Relaxed surfaces of K2Cu5Te5 (Cmcm)

Miller indices refer to the conventional cell with roughly a = 4.1 Å, b = 16.1 Å, c = 18.7 Å. A slab's termination, or an adsorbate's site, needn't be the most stable one. Unless it was free, the lattice is the bulk crystal's, which may come from another functional.

A (010) slab with Cu5Te13 beyond the crystal's formula (Cu40K14Te48), relaxed in r2SCAN+rVV10:
102
Lattice="8.1485 0 0 0 18.612 0 0 0 37.5728" pbc="T T F"
Te 4.295 7.372 7.809
Te 7.928 7.372 7.809
Te 4.601 4.776 7.92
Te 7.622 4.776 7.92
K 2.037 6.926 10.52
K 6.111 2.349 10.696
K 6.111 6.965 10.767
Te 0.034 4.61 12.306
Te 4.041 4.61 12.306
Te 0.019 0.454 12.879
Te 4.055 0.454 12.879
Te 0.017 8.857 12.883
Te 4.057 8.857 12.883
Te -0.001 12.404 13.744
Te 4.075 12.404 13.744
Cu 2.037 4.652 13.842
Cu 6.111 4.665 13.783
Te 4.077 15.545 13.752
Te 8.146 15.545 13.752
Cu 0.001 6.569 14.14
Cu 4.073 6.569 14.14
Cu 4.076 2.705 14.177
Cu 8.147 2.705 14.177
Cu 2.037 0.834 14.427
Cu 6.111 0.827 14.401
Cu 2.037 8.467 14.427
Cu 6.111 8.474 14.399
Cu 0.002 10.189 15.136
Cu 4.073 10.189 15.136
Cu 4.076 17.763 15.14
Cu 8.147 17.763 15.14
Cu 2.037 12.08 15.39
Cu 6.111 12.074 15.39
Cu 2.037 15.849 15.398
Cu 6.111 15.852 15.405
Te 2.037 3.06 15.835
Te 6.111 3.079 15.811
Te 2.037 6.245 15.825
Te 6.111 6.236 15.804
Cu 0 13.967 15.787
Cu 4.074 13.967 15.787
Te 2.037 9.769 16.691
Te 6.111 9.755 16.68
Te 2.037 18.155 16.7
Te 6.111 18.17 16.696
Te 2.037 13.961 17.341
Te 6.111 13.959 17.341
K 4.081 2.207 18.614
K 8.142 2.207 18.614
K 4.08 7.098 18.615
K 8.143 7.098 18.615
K 4.08 11.513 18.958
K 8.143 11.513 18.958
K 4.081 16.405 18.958
K 8.142 16.405 18.958
Te 2.037 4.651 20.232
Te 6.111 4.653 20.232
Te 6.111 0.442 20.877
Te 2.037 0.457 20.873
Te 2.037 8.843 20.882
Te 6.111 8.856 20.893
Te 2.037 12.367 21.748
Te 2.037 15.552 21.738
Cu 0 4.645 21.786
Cu 4.074 4.645 21.786
Te 6.111 12.376 21.768
Te 6.111 15.533 21.762
Cu 2.037 2.762 22.175
Cu 6.111 2.76 22.168
Cu 2.037 6.532 22.183
Cu 6.111 6.538 22.183
Cu 4.076 0.849 22.433
Cu 8.147 0.849 22.433
Cu 0.002 8.423 22.437
Cu 4.073 8.423 22.437
Cu 2.037 10.145 23.146
Cu 2.037 17.778 23.145
Cu 6.111 10.138 23.174
Cu 6.111 17.785 23.171
Cu 0.001 12.043 23.433
Cu 4.073 12.043 23.433
Cu 4.076 15.907 23.396
Cu 8.147 15.907 23.396
Cu 2.037 13.96 23.731
Te 4.077 3.067 23.821
Te 8.146 3.067 23.821
Te -0.001 6.208 23.829
Te 4.075 6.208 23.829
Cu 6.111 13.947 23.79
Te 0.017 9.755 24.69
Te 4.057 9.755 24.69
Te 0.019 18.158 24.694
Te 4.055 18.158 24.694
Te 0.034 14.002 25.267
Te 4.041 14.002 25.267
K 6.111 11.647 26.806
K 6.111 16.263 26.876
K 2.037 11.686 27.053
Te 4.601 13.836 29.653
Te 7.622 13.836 29.653
Te 4.295 11.24 29.764
Te 7.928 11.24 29.764
